Relaxed point defects in NaHf2Cu3O6 (C2/m)

Each is one defect in a periodic cell, named by the atoms that it adds and removes. Nearby atoms may have rearranged, and its site needn't be the most stable one. Unless it was free, the lattice is the bulk crystal's, which may come from another functional.

O in place of one Hf atom (Cu15Hf9Na5O31, charge -6), loosely relaxed in r2SCAN:
60
Lattice="-7.5942 0 5.7925 0 9.8725 0 -6.6289 4.9363 -5.7699" pbc="T T T"
Na -6.615 5.286 -5.521
O -7.775 13.119 -4.757
O -8.117 6.667 -4.552
O -7.549 10.213 -4.546
O -5.177 6.829 -3.952
Cu -4.047 8.206 -2.955
Cu -4.795 11.736 -2.969
Cu -7.625 12.975 -2.953
Cu -4.732 4.957 -2.934
Cu -7.778 6.822 -2.818
Cu -7.825 9.965 -2.806
O -2.25 3.133 -1.252
O -10.663 4.873 -1.135
O -5.016 5.019 -1.107
O -1.89 6.812 -1.068
O -10.216 7.879 -1.148
O -4.68 8.061 -1.142
O -10.311 11.561 -1.113
O -4.83 11.666 -1.119
O -7.521 12.953 -1.128
O -7.543 6.898 -1.015
O -7.957 9.812 -0.995
O -2.112 9.927 -1.001
Na -11.635 9.684 -0.549
Na -8.575 4.926 -0.275
Hf -11.43 13.123 -0.211
Hf -2.879 1.73 -0.072
Hf -5.713 3.352 -0.117
Hf -5.783 6.669 -0.082
Hf -2.911 8.303 -0.05
Na -5.821 9.873 -0.05
Na -2.791 4.918 0.001
Hf -0.075 6.547 0.029
Hf -8.524 11.509 0.035
Hf -11.502 6.593 0.327
Hf -8.83 8.227 0.265
O -9.63 3.068 0.942
O -6.499 4.981 0.942
O -4.043 3.153 1.013
O -3.977 6.826 1.028
O -3.812 9.856 0.977
O -12.442 11.667 0.981
O -6.745 1.992 1.077
O -11.947 4.631 1.073
O -9.4 6.401 1.073
O -6.801 8.049 1.089
O -10.863 8.465 1.109
O -8.865 10.031 1.31
Cu -6.828 5.149 2.727
Cu -3.748 2.928 2.82
Cu -9.787 3.2 2.762
Cu -3.765 6.705 2.833
Cu -3.977 9.929 2.81
Cu -6.426 1.886 2.918
Cu -9.419 6.59 2.9
Cu -6.748 8.102 2.91
Cu -9.524 9.752 2.984
O -6.998 5.299 4.491
O -6.247 1.798 4.708
O -6.666 8.175 4.725

O in place of one Hf atom (Cu15Hf9Na5O31, charge -3, atomic moments summing to 1 μB), loosely relaxed in r2SCAN:
60
Lattice="-7.5942 0 5.7925 0 9.8725 0 -6.6289 4.9363 -5.7699" pbc="T T T"
Na -6.655 5.138 -5.745
O -7.706 13.158 -4.73
O -7.518 10.258 -4.562
O -7.992 6.514 -4.542
Cu -4.616 4.932 -2.874
Cu -4.753 11.736 -2.91
Cu -7.662 13.04 -2.917
Cu -7.733 6.654 -2.807
Cu -7.749 10.059 -2.828
Cu -4.372 8.078 -2.736
O -2.169 3.07 -1.168
O -4.985 4.953 -1.088
O -1.862 6.875 -1.072
O -10.253 8.008 -1.086
O -2.255 9.865 -1.078
O -4.78 11.647 -1.088
O -10.385 11.693 -1.063
O -7.567 12.974 -1.096
O -10.509 4.883 -1.044
O -7.459 6.808 -1.017
O -4.692 8.021 -0.976
O -7.875 9.836 -1.029
Na -11.585 9.837 -0.215
Hf -5.726 3.271 -0.104
Hf -11.436 6.6 -0.061
Na -5.752 9.859 -0.062
Hf -2.847 1.686 0.01
Na -8.54 4.903 0.041
Na -2.736 4.889 0.004
Hf -5.702 6.564 0.046
Hf -0.049 6.57 -0.003
Hf -8.601 11.498 -0.024
Hf -11.434 13.21 -0.034
Hf -8.565 8.199 0.091
Hf -2.862 8.274 0.093
O -12.876 7.926 0.479
O -6.452 4.893 1.003
O -6.81 11.726 0.974
O -9.621 3.057 1.051
O -4.045 3.083 1.059
O -12.014 4.968 1.112
O -9.486 6.678 1.064
O -3.91 6.73 1.078
O -6.74 8.039 1.11
O -3.771 9.837 1.065
O -9.241 9.883 1.116
O -12.436 11.763 1.066
O -11.645 8.229 1.314
Cu -6.506 1.508 2.717
Cu -6.64 5.155 2.784
Cu -9.785 3.085 2.861
Cu -3.799 3.059 2.866
Cu -3.813 6.724 2.89
Cu -9.5 6.801 2.894
Cu -6.647 8.134 2.939
Cu -9.59 9.84 2.911
Cu -3.863 9.845 2.893
O -6.231 1.254 4.411
O -6.873 5.354 4.511
O -6.57 8.199 4.762

O in place of one Hf atom (Cu15Hf9Na5O31, charge -5, atomic moments summing to 1 μB), loosely relaxed in r2SCAN:
60
Lattice="-7.5942 0 5.7925 0 9.8725 0 -6.6289 4.9363 -5.7699" pbc="T T T"
Na -6.634 5.166 -5.721
O -7.738 13.137 -4.746
O -8.018 6.585 -4.611
O -7.574 10.225 -4.556
O -4.885 6.764 -3.687
Cu -4.791 4.876 -2.968
Cu -4.032 8.317 -2.97
Cu -4.809 11.749 -2.961
Cu -7.813 6.746 -2.854
Cu -7.598 12.995 -2.936
Cu -7.833 10.005 -2.812
O -2.24 3.112 -1.248
O -10.656 4.905 -1.073
O -5.02 4.98 -1.13
O -7.554 6.899 -1.058
O -1.902 6.871 -1.067
O -10.212 7.852 -1.131
O -4.641 8.103 -1.145
O -10.322 11.575 -1.12
O -4.834 11.683 -1.11
O -7.514 12.949 -1.108
O -7.961 9.826 -1.002
O -2.233 9.886 -1.043
Na -11.646 9.684 -0.599
Na -8.558 4.92 -0.234
Hf -5.774 6.669 -0.16
Hf -11.451 13.115 -0.204
Hf -5.716 3.34 -0.064
Hf -2.869 1.729 -0.048
Na -2.796 4.925 -0.044
Hf -0.086 6.539 0.008
Na -5.813 9.88 -0.044
Hf -8.536 11.518 0.025
Hf -2.914 8.29 0.073
Hf -8.796 8.226 0.244
Hf -11.463 6.574 0.306
O -9.661 3.069 0.95
O -6.485 5.009 0.927
O -4.018 3.139 1.035
O -12.096 4.654 1.02
O -4.007 6.798 1.019
O -6.785 8.034 1.043
O -3.805 9.875 1.034
O -12.461 11.68 0.985
O -6.777 2.005 1.122
O -9.385 6.434 1.082
O -10.957 8.477 1.085
O -8.884 10.016 1.294
Cu -6.83 5.163 2.711
Cu -3.737 2.899 2.837
Cu -9.792 3.149 2.77
Cu -3.788 6.701 2.827
Cu -3.935 0.079 2.869
Cu -9.358 6.637 2.908
Cu -6.736 8.055 2.866
Cu -6.484 1.93 2.972
Cu -9.487 9.899 2.985
O -7.025 5.285 4.475
O -6.658 8.154 4.681
O -6.265 1.831 4.767

Na in place of one O atom (Cu15Hf10Na6O29, charge +3), loosely relaxed in r2SCAN:
60
Lattice="-7.5942 0 5.7925 0 9.8725 0 -6.6289 4.9363 -5.7699" pbc="T T T"
O -7.692 6.814 -4.76
O -7.697 12.927 -4.756
O -7.197 9.872 -4.705
Cu -4.76 7.965 -2.954
Cu -4.767 11.777 -2.953
Cu -7.601 6.8 -2.945
Cu -7.369 9.87 -2.883
Cu -7.597 12.953 -2.942
Cu -6.118 4.946 -2.617
Na -2.969 4.943 -2.173
O -1.771 3.079 -1.155
O -1.759 6.803 -1.162
O -4.919 4.934 -1.146
O -7.482 6.775 -1.118
O -4.602 7.993 -1.138
O -10.265 8.221 -1.144
O -7.731 9.872 -1.096
O -2.164 9.875 -1.12
O -10.262 11.533 -1.147
O -4.598 11.748 -1.139
O -7.487 12.971 -1.115
O -10.797 4.936 -0.932
Hf -11.283 6.811 -0.262
Hf -11.282 12.938 -0.261
Hf -5.665 3.298 -0.062
Hf -5.664 6.571 -0.056
Hf -2.855 1.627 -0.037
Hf -2.851 8.244 -0.048
Hf -8.441 8.266 -0.011
Na -5.623 9.872 -0.047
Hf -8.441 11.476 -0.008
Na -8.545 4.934 0.073
Na -11.367 9.873 0.244
Na -2.798 4.932 0.698
O -9.644 3.011 0.994
O -3.93 3.042 1.036
O -6.359 4.934 1.029
O -3.922 6.825 1.03
O -9.641 6.853 0.989
O -12.423 7.912 1.015
O -6.698 8.028 1.015
O -6.698 11.718 1.015
O -12.418 11.832 1.014
O -9.174 9.871 1.069
O -3.524 9.87 1.101
Cu -6.623 1.825 2.835
Cu -9.308 2.755 2.8
Cu -3.861 3.108 2.839
Cu -3.867 6.773 2.836
Cu -9.299 7.126 2.793
Cu -6.607 8.047 2.835
Cu -6.574 4.937 2.85
Cu -9.439 9.874 2.875
Cu -3.902 9.866 2.934
O -6.531 1.825 4.657
O -6.842 4.937 4.666
O -6.529 8.046 4.658
Na -7.646 9.873 5.549
Hf -7.591 3.295 5.703
Hf -7.588 6.579 5.71

Na in place of one O atom (Cu15Hf10Na6O29, charge -1), loosely relaxed in r2SCAN:
60
Lattice="-7.5942 0 5.7925 0 9.8725 0 -6.6289 4.9363 -5.7699" pbc="T T T"
Hf -6.624 8.198 -5.697
O -7.341 9.881 -4.656
O -7.653 12.907 -4.705
Na -6.509 5.026 -4.554
O -7.755 6.875 -4.561
Cu -4.338 4.461 -2.997
Cu -4.548 8.107 -2.954
Cu -10.38 7.998 -2.886
Cu -10.393 11.689 -2.853
Cu -7.576 12.8 -2.876
Cu -7.557 9.885 -2.82
Cu -4.636 11.705 -2.843
Cu -7.836 6.95 -2.741
O -7.442 3.118 -1.076
O -4.966 4.946 -1.121
O -1.723 6.806 -1.113
O -4.573 8.018 -1.1
O -2.166 9.891 -1.102
O -1.751 3.028 -1.028
O -7.477 6.802 -0.966
O -10.151 8.29 -1.017
O -7.687 9.856 -0.977
O -10.273 11.735 -1.011
O -4.634 11.661 -0.986
O -10.763 4.869 -0.633
Hf -11.325 6.737 -0.358
Na -2.802 4.957 -0.06
Hf -5.636 6.553 -0.058
Hf -5.648 3.33 0.008
Hf -2.81 8.237 -0.002
Na -11.335 9.903 -0.029
Hf -14.187 11.468 0.013
Hf -8.443 11.523 -0.007
Hf -2.852 1.647 0.076
Na -8.555 4.943 0.14
Hf -8.473 8.26 0.169
Na -5.632 9.868 0.17
Hf -11.308 13.076 0.273
O -3.831 3.228 0.984
O -9.64 6.833 1.032
O -12.35 8.076 1.01
O -6.752 1.956 1.111
O -9.474 3.011 1.138
O -6.356 4.963 1.093
O -3.871 6.794 1.068
O -3.403 9.818 1.139
O -12.443 11.524 1.119
O -6.645 7.984 1.155
O -9.201 9.932 1.151
Cu -9.943 9.932 2.838
Cu -4.029 0.598 2.878
Cu -5.934 1.959 2.872
Cu -6.568 4.905 2.91
Cu -9.62 6.754 2.862
Cu -6.294 7.733 2.945
Cu -9.7 3.124 2.962
Na -7.549 9.819 3.961
O -6.913 4.866 4.707
O -6.412 7.964 4.793
O -6.689 1.692 4.927

Na in place of one O atom (Cu15Hf10Na6O29, charge -3), relaxed in r2SCAN:
60
Lattice="-7.5942 0 5.7925 0 9.8725 0 -6.6289 4.9363 -5.7699" pbc="T T T"
O -7.642 6.723 -4.67
O -7.309 9.909 -4.682
O -7.548 13.111 -4.71
Na -6.092 4.986 -3.964
Cu -10.343 7.404 -2.856
Cu -4.54 7.863 -2.927
Cu -7.533 9.881 -2.87
Cu -4.56 11.966 -2.949
Cu -7.789 12.951 -2.863
Cu -7.78 6.872 -2.841
Cu -10.25 12.419 -2.835
Cu -10.525 4.925 -2.706
Cu -3.895 4.865 -2.443
O -1.703 2.996 -1.088
O -4.559 7.963 -1.079
O -10.225 8.282 -1.089
O -7.732 9.852 -1.058
O -2.161 9.854 -1.117
O -10.253 11.42 -1.066
O -4.598 11.793 -1.107
O -7.414 12.89 -1.061
O -5.181 4.927 -1.046
O -7.44 6.815 -1.049
O -1.727 6.891 -1.045
Hf -11.36 6.708 -0.322
Hf -11.301 13.024 -0.282
Na -8.479 4.928 -0.052
Na -5.638 9.877 -0.134
Hf -2.833 1.651 -0.022
Hf -8.521 8.225 0.043
Hf -8.506 11.489 0.008
Hf -5.673 3.279 0.093
Na -2.782 4.941 0.084
Hf -5.649 6.58 0.055
Hf -2.829 8.233 0.123
Na -11.375 9.857 0.072
O -11.983 4.935 0.347
O -9.575 3.13 0.863
O -9.617 6.73 0.874
O -3.839 3.136 1.037
O -12.389 7.947 1.033
O -3.596 9.914 0.954
O -12.377 11.793 1.015
O -6.463 4.941 1.125
O -3.858 6.693 1.061
O -6.679 8.071 1.065
O -9.203 9.86 1.122
O -6.722 11.699 1.107
Cu -5.854 1.395 2.8
Cu -9.57 3.7 2.8
Cu -9.639 6.203 2.831
Cu -5.94 8.404 2.786
Cu -6.94 4.94 2.887
Cu -9.622 9.839 2.874
O -6.529 7.857 4.54
O -6.602 2.03 4.576
O -6.921 4.943 4.725
Na -7.495 9.864 4.804
Hf -7.587 6.622 5.738
Hf -7.6 3.284 5.765

Na in place of one O atom (Cu15Hf10Na6O29, charge +2, atomic moments summing to 0.5 μB), loosely relaxed in r2SCAN:
60
Lattice="-7.5942 0 5.7925 0 9.8725 0 -6.6289 4.9363 -5.7699" pbc="T T T"
O -7.699 6.807 -4.768
O -7.701 12.941 -4.768
O -7.233 9.872 -4.712
Cu -5.47 4.979 -3.071
Cu -7.47 6.678 -2.955
Cu -4.8 7.894 -2.954
Cu -4.804 11.818 -2.951
Cu -7.45 13.081 -2.957
Cu -7.361 9.871 -2.885
Na -2.883 4.928 -2.041
O -4.958 4.936 -1.177
O -1.788 3.07 -1.147
O -7.486 6.767 -1.119
O -1.785 6.8 -1.146
O -4.603 7.991 -1.141
O -10.318 8.123 -1.108
O -7.756 9.87 -1.108
O -2.179 9.873 -1.124
O -10.315 11.629 -1.113
O -4.6 11.753 -1.139
O -7.486 12.983 -1.119
O -10.794 4.938 -0.952
Hf -5.681 3.31 -0.099
Hf -5.683 6.562 -0.098
Hf -11.33 6.738 -0.129
Hf -11.329 13.011 -0.131
Hf -2.861 1.626 -0.024
Na -8.543 4.936 0.049
Hf -8.463 8.249 -0.032
Hf -2.861 8.244 -0.029
Na -5.644 9.873 -0.034
Hf -8.462 11.496 -0.039
Na -11.376 9.875 0.106
Na -2.845 4.934 0.907
O -9.61 3.024 1.016
O -6.35 4.936 1.021
O -9.608 6.841 1.016
O -3.959 6.849 1.049
O -12.446 7.999 1.016
O -6.723 8.019 1.009
O -9.196 9.874 1.043
O -6.723 11.726 1.007
O -12.442 11.751 1.019
O -3.961 3.019 1.054
O -3.545 9.871 1.098
Cu -6.629 1.839 2.833
Cu -9.296 2.742 2.814
Cu -6.588 4.94 2.836
Cu -9.307 7.129 2.814
Cu -6.617 8.032 2.835
Cu -3.933 3.012 2.869
Cu -3.95 6.858 2.865
Cu -9.453 9.874 2.86
Cu -3.915 9.872 2.931
O -6.893 4.938 4.641
O -6.527 1.838 4.663
O -6.527 8.03 4.665
Na -7.641 9.872 5.584
Hf -7.605 3.295 5.711
Hf -7.603 6.578 5.718

Na in place of one O atom (Cu15Hf10Na6O29, charge -4, atomic moments summing to 0.8 μB), loosely relaxed in r2SCAN:
60
Lattice="-7.5942 0 5.7925 0 9.8725 0 -6.6289 4.9363 -5.7699" pbc="T T T"
Hf -6.622 8.192 -5.758
O -7.279 9.889 -4.655
O -7.552 13.075 -4.676
O -7.591 6.714 -4.627
Na -6.122 4.96 -3.818
Cu -4.429 11.957 -2.957
Cu -4.457 7.895 -2.942
Cu -7.515 9.867 -2.858
Cu -10.374 12.161 -2.907
Cu -10.443 4.94 -2.661
Cu -8.38 6.175 -2.713
Cu -8.381 13.595 -2.69
Cu -3.836 4.835 -2.419
O -1.689 2.996 -1.054
O -5.206 4.947 -1.117
O -7.388 6.878 -1.094
O -4.533 7.963 -1.105
O -10.236 8.251 -1.123
O -7.731 9.857 -1.058
O -2.087 9.87 -1.12
O -10.238 11.479 -1.129
O -4.525 11.8 -1.116
O -7.373 12.849 -1.109
O -1.713 6.854 -1.047
Hf -11.352 6.684 -0.33
Hf -11.337 13.057 -0.332
Na -5.619 9.877 -0.168
Hf -5.676 3.276 -0.003
Na -8.458 4.942 0.035
Hf -5.678 6.609 -0.004
Hf -8.474 8.21 0.028
Na -11.365 9.871 0.018
Hf -8.466 11.519 0.001
Hf -2.765 1.634 0.066
Na -2.755 4.946 0.109
Hf -2.758 8.248 0.098
O -12.005 4.934 0.388
O -9.583 3.125 0.835
O -9.612 6.748 0.87
O -3.647 9.882 0.868
O -3.845 3.145 1.023
O -3.849 6.734 1.03
O -12.329 7.938 1.023
O -12.327 11.815 1.009
O -6.703 1.855 1.094
O -6.398 4.937 1.114
O -6.713 8.019 1.11
O -9.213 9.873 1.086
Cu -5.841 1.233 2.784
Cu -9.54 3.662 2.789
Cu -9.616 6.189 2.821
Cu -5.861 8.652 2.802
Cu -3.765 2.703 2.861
Cu -6.865 4.927 2.894
Cu -9.594 9.867 2.858
O -6.54 7.78 4.522
O -6.557 2.084 4.56
O -6.919 4.933 4.74
Na -7.439 9.868 4.85
Hf -7.583 6.63 5.784

Cu in place of one O atom (Cu16Hf10Na5O29, charge +1), loosely relaxed in r2SCAN:
60
Lattice="-7.5942 0 5.7925 0 9.8725 0 -6.6289 4.9363 -5.7699" pbc="T T T"
Na -6.68 14.797 -5.709
O -7.703 6.806 -4.673
O -7.366 9.879 -4.674
O -7.715 12.933 -4.684
Cu -7.557 6.977 -2.867
Cu -4.626 7.989 -2.896
Cu -7.634 9.877 -2.854
Cu -4.749 11.754 -2.88
Cu -7.502 12.758 -2.89
Cu -4.686 4.916 -2.828
Cu -10.377 11.756 -2.842
Cu -10.353 7.854 -2.741
O -10.836 4.944 -1.093
O -1.777 6.864 -1.116
O -4.613 7.977 -1.07
O -7.403 12.854 -1.067
O -1.814 3.068 -1.04
Na -8.513 4.929 -1.038
O -4.976 4.926 -1.016
O -7.431 6.9 -1.043
O -7.861 9.874 -1.016
O -2.151 9.887 -1.04
O -10.295 11.759 -1.007
O -4.602 11.773 -1.048
O -10.227 7.841 -0.866
Na -5.677 9.88 -0.099
Hf -0.043 3.315 0.008
Na -2.854 4.94 -0.002
Hf -0.052 6.577 -0.02
Hf -2.852 8.218 0
Na -11.388 9.855 -0.014
Hf -11.443 13.15 0.01
Hf -2.87 1.637 0.064
Hf -5.675 3.293 0.083
Hf -11.483 6.535 0.101
Hf -5.672 6.568 0.056
Hf -8.47 8.286 0.104
Hf -8.523 11.541 0.066
O -6.759 1.844 1.127
O -9.555 3.236 1.081
O -12.145 4.889 1.135
O -6.455 4.939 1.068
O -3.903 6.785 1.105
O -12.467 8.051 1.087
O -6.699 8.065 1.101
O -9.27 9.915 1.127
O -3.621 9.86 1.071
O -12.455 11.704 1.08
O -3.934 3.043 1.19
Cu -9.275 5.192 1.611
Cu -9.528 7.137 2.738
Cu -4.057 9.889 2.845
Cu -6.625 1.793 2.946
Cu -9.483 3.09 2.932
Cu -6.883 4.957 2.852
Cu -6.697 8.073 2.921
Cu -9.511 9.823 2.937
O -6.966 4.93 4.69
O -6.57 8.033 4.74
O -6.549 1.831 4.775

Cu in place of one O atom (Cu16Hf10Na5O29, charge +3), loosely relaxed in r2SCAN:
60
Lattice="-7.5942 0 5.7925 0 9.8725 0 -6.6289 4.9363 -5.7699" pbc="T T T"
Na -6.731 4.974 -5.634
O -7.724 6.868 -4.697
O -7.358 9.96 -4.707
O -7.757 12.994 -4.733
Cu -7.497 7.105 -2.913
Cu -4.866 8.049 -2.926
Cu -7.491 9.97 -2.903
Cu -4.76 11.835 -2.876
Cu -7.502 12.814 -2.94
Cu -4.479 4.998 -2.789
Cu -10.393 7.856 -2.717
Na -8.589 5.024 -1.394
O -10.861 4.95 -1.171
O -1.814 6.806 -1.117
O -7.421 6.916 -1.097
O -4.676 8.061 -1.108
O -7.747 10.004 -1.096
O -2.156 9.966 -1.086
O -4.617 11.818 -1.055
O -7.435 12.959 -1.11
O -1.893 3.218 -0.996
O -4.956 4.997 -0.99
O -10.329 11.818 -1.016
O -10.206 7.821 -0.816
Hf -11.651 6.559 -0.15
Hf -2.862 8.273 -0.107
Hf -8.389 8.44 -0.11
Na -5.655 9.959 -0.062
Hf -5.654 3.331 0
Hf -0.086 3.399 0.017
Hf -5.673 6.664 0.018
Hf -0.045 6.666 -0.036
Hf -8.543 11.599 -0.008
Hf -11.458 13.215 0.01
Hf -2.88 1.674 0.066
Na -11.398 9.904 0.204
Na -2.906 4.995 0.326
O -12.494 8.001 1.039
O -3.636 9.885 1.018
O -6.799 1.952 1.074
O -9.629 3.166 1.138
O -6.475 5.023 1.133
O -3.951 6.918 1.093
O -6.818 8.066 1.097
O -9.199 9.926 1.064
O -12.49 11.816 1.1
O -3.993 3.06 1.216
O -11.952 5.036 1.155
Cu -8.217 4.355 1.446
Cu -4.183 9.873 2.759
Cu -6.714 1.805 2.877
Cu -3.906 6.935 2.925
Cu -6.592 8.139 2.911
Cu -9.448 10.031 2.894
Cu -9.77 3.169 2.996
Cu -6.563 5.204 2.986
Cu -9.311 5.542 3.294
O -6.737 1.838 4.694
O -6.583 8.138 4.742
O -6.819 4.997 4.773

Cu in place of one O atom (Cu16Hf10Na5O29, charge -1), loosely relaxed in r2SCAN:
60
Lattice="-7.5942 0 5.7925 0 9.8725 0 -6.6289 4.9363 -5.7699" pbc="T T T"
Na -6.67 4.962 -5.702
O -7.75 12.989 -4.764
O -7.714 6.849 -4.638
O -7.345 9.86 -4.638
Cu -4.027 8.043 -2.988
Cu -7.554 12.854 -2.955
Cu -4.708 11.824 -2.868
Cu -4.628 4.911 -2.839
Cu -7.636 7.049 -2.828
Cu -7.644 9.857 -2.828
Cu -10.354 7.889 -2.692
O -7.38 3.09 -1.124
O -10.868 4.98 -1.133
Na -8.543 5.028 -1.071
O -1.758 6.647 -1.065
O -4.711 8.071 -1.139
O -10.297 11.818 -1.117
O -1.837 3.107 -1.024
O -4.96 4.985 -1.039
O -7.474 6.986 -1.006
O -7.869 9.868 -1.003
O -2.057 10.027 -1.035
O -4.596 11.828 -1.033
O -10.229 7.894 -0.802
Hf -2.827 8.247 -0.326
Na -5.693 9.918 -0.101
Hf -0.03 3.313 -0.026
Hf -0.064 6.57 0.042
Hf -5.667 6.664 -0.002
Hf -8.519 11.574 -0.032
Hf -11.441 13.175 -0.043
Hf -2.864 1.639 0.095
Hf -5.669 3.366 0.087
Na -2.856 4.957 0.081
Na -11.382 9.884 0.073
Hf -11.445 6.575 0.198
Hf -8.528 8.316 0.305
O -3.867 6.878 0.989
O -3.63 9.837 1.004
O -6.777 1.932 1.097
O -9.63 3.138 1.07
O -12.157 4.88 1.12
O -6.354 5.013 1.087
O -12.565 8.013 1.118
O -6.67 8.125 1.126
O -9.21 10.093 1.112
O -12.426 11.735 1.092
O -3.949 3.076 1.23
Cu -9.177 5.068 1.56
Cu -9.454 7.016 2.683
Cu -3.701 6.918 2.81
Cu -4.057 9.877 2.791
Cu -6.587 1.85 2.925
Cu -9.579 3.09 2.945
Cu -6.933 5.058 2.857
Cu -6.814 8.069 2.939
Cu -9.575 9.359 2.895
O -6.917 4.948 4.723
O -6.506 1.848 4.761
O -6.607 8.023 4.751

Cu in place of one O atom (Cu16Hf10Na5O29, charge -3), loosely relaxed in r2SCAN:
60
Lattice="-7.5942 0 5.7925 0 9.8725 0 -6.6289 4.9363 -5.7699" pbc="T T T"
Hf -6.67 8.284 -5.731
O -7.666 13.013 -4.817
O -7.764 6.848 -4.587
O -7.302 9.874 -4.587
Cu -3.71 7.668 -3.163
Cu -7.543 12.919 -2.993
Cu -4.562 4.922 -2.909
Cu -4.759 11.81 -2.883
Cu -7.636 9.79 -2.788
Cu -7.761 6.89 -2.75
Cu -10.323 7.867 -2.702
O -4.606 7.954 -1.26
O -10.763 4.895 -1.124
O -4.92 4.933 -1.098
O -10.303 11.731 -1.097
O -4.595 11.805 -1.058
O -7.403 12.904 -1.149
O -1.833 3.147 -1.014
O -7.87 9.757 -0.974
O -2.124 10.03 -1.043
O -7.565 6.818 -0.923
O -1.94 6.467 -0.767
O -10.224 7.88 -0.823
Na -8.528 4.859 -0.459
Hf -2.835 8.22 -0.237
Na -5.671 9.884 -0.184
Hf -11.542 6.542 -0.064
Hf -5.668 6.651 -0.072
Hf -8.527 11.458 -0.052
Hf -5.688 3.347 0.041
Na -0.058 9.851 -0.031
Hf -2.854 1.662 0.053
Na -11.384 9.822 0.059
Hf -11.387 13.116 0.056
Na -2.899 4.924 0.394
Hf -8.558 8.15 0.508
O -12.24 4.87 1.025
O -6.311 4.979 1.031
O -3.95 6.913 1.048
O -6.554 8.186 0.992
O -3.609 9.838 1.004
O -6.764 11.735 1.041
O -9.578 3.036 1.054
O -12.526 7.945 1.061
O -9.29 9.988 1.092
O -12.454 11.685 1.094
O -3.984 3.042 1.226
Cu -9.851 5.692 1.803
Cu -7.541 5.453 2.499
Cu -3.906 9.826 2.816
Cu -6.731 1.768 2.865
Cu -9.419 3.464 2.907
Cu -3.751 6.921 2.852
Cu -6.909 8.021 2.874
Cu -9.411 9.366 2.94
Cu -9.042 7.134 3.263
O -6.698 1.79 4.688
O -6.431 7.978 4.718
O -6.836 4.864 4.775
Hf -7.602 6.525 5.642

Cu in place of one O atom (Cu16Hf10Na5O29, charge -2, atomic moments summing to 0.7 μB), loosely relaxed in r2SCAN:
60
Lattice="-7.5942 0 5.7925 0 9.8725 0 -6.6289 4.9363 -5.7699" pbc="T T T"
O -7.709 13.001 -4.776
O -7.723 6.863 -4.614
O -7.329 9.872 -4.622
Cu -3.899 7.92 -3.04
Cu -10.297 11.873 -2.953
Cu -7.52 12.884 -2.961
Cu -4.597 4.93 -2.856
Cu -4.712 11.857 -2.865
Cu -7.652 7.039 -2.793
Cu -7.65 9.845 -2.814
Cu -10.304 7.886 -2.676
O -4.659 8.035 -1.19
O -7.379 3.1 -1.119
O -10.87 4.973 -1.148
Na -8.557 5.012 -1.057
O -4.942 4.979 -1.055
O -10.289 11.819 -1.118
O -1.835 3.115 -1.007
O -1.815 6.591 -0.982
O -7.484 6.944 -0.965
O -7.855 9.861 -0.99
O -2.079 10.037 -1.043
O -4.589 11.849 -1.028
O -10.204 7.882 -0.786
Hf -2.818 8.238 -0.314
Na -5.67 9.915 -0.183
Na -0.045 0.022 0.032
Hf -0.027 3.337 -0.015
Hf -0.047 6.557 -0.021
Hf -5.651 6.676 0.012
Hf -8.514 11.548 -0.036
Hf -11.453 13.163 -0.045
Hf -2.865 1.647 0.097
Hf -5.671 3.399 0.108
Na -11.373 9.87 0.064
Na -2.868 4.95 0.154
Hf -11.471 6.579 0.152
Hf -8.512 8.279 0.411
O -3.85 6.902 1.006
O -3.626 9.836 0.996
O -6.783 1.935 1.093
O -9.653 3.109 1.08
O -12.175 4.882 1.094
O -6.244 5.033 1.132
O -12.555 8.013 1.109
O -6.564 8.207 1.062
O -9.259 10.083 1.093
O -12.435 11.73 1.096
O -3.945 3.072 1.248
Cu -9.347 5.058 1.539
Cu -9.298 6.975 2.739
Cu -7.299 5.378 2.79
Cu -4.046 9.87 2.781
Cu -6.649 1.81 2.917
Cu -7.045 8.052 2.9
Cu -9.44 9.302 2.923
Cu -9.56 3.091 2.957
O -6.555 1.839 4.746
O -6.894 4.93 4.715
O -6.576 8.012 4.73

Cu in place of one O atom (Cu16Hf10Na5O29, charge -4, atomic moments summing to 0.7 μB), relaxed in r2SCAN:
60
Lattice="-7.5942 0 5.7925 0 9.8725 0 -6.6289 4.9363 -5.7699" pbc="T T T"
O -7.569 13.157 -4.818
O -7.751 6.786 -4.726
O -7.148 9.791 -4.567
Cu -3.916 7.621 -3.021
Cu -7.541 12.965 -2.994
Cu -4.024 5.219 -2.906
Cu -7.735 6.797 -2.901
Cu -4.876 11.702 -2.916
Cu -10.44 7.78 -2.817
Cu -7.428 9.911 -2.786
Cu -10.429 11.88 -2.843
O -5.002 4.963 -1.166
O -4.633 8.022 -1.15
O -2.191 9.907 -1.173
O -1.778 3.069 -1.129
O -10.721 4.902 -1.128
O -7.504 6.846 -1.089
O -10.295 11.689 -1.057
O -4.644 11.746 -1.116
O -7.46 12.927 -1.139
O -10.287 7.925 -0.972
O -7.816 9.893 -1.012
Na -8.532 4.897 -0.434
O -2.021 6.38 -0.247
Hf -2.818 1.647 -0.137
Hf -5.678 3.379 -0.074
Hf -5.692 6.635 -0.061
Hf -2.846 8.222 -0.088
Na -5.664 9.908 -0.012
Hf -11.43 13.146 0.016
Hf -11.481 6.516 0.065
Na -11.387 9.817 0.05
Hf -8.571 11.539 0.087
Hf -8.508 8.275 0.161
Na -2.909 4.894 0.904
O -6.742 1.916 1.035
O -12.293 4.851 0.955
O -6.298 4.953 1.046
O -6.665 8.125 1.011
O -3.543 9.876 1.022
O -9.664 3.032 1.086
O -3.977 2.972 1.102
O -12.521 7.953 1.062
O -9.257 9.944 1.122
O -12.461 11.674 1.066
O -4.081 6.983 1.155
Cu -9.459 6.373 1.618
Cu -7.455 5.268 2.646
Cu -6.576 1.887 2.842
Cu -9.496 4.086 2.835
Cu -3.793 9.895 2.835
Cu -7.425 7.651 2.866
Cu -9.473 8.886 2.874
Cu -9.465 6.459 3.709
O -6.434 7.902 4.614
O -6.577 1.828 4.65
O -6.808 4.876 4.743
Na -7.621 9.848 5.532
Hf -7.611 3.31 5.738
Hf -7.591 6.529 5.694
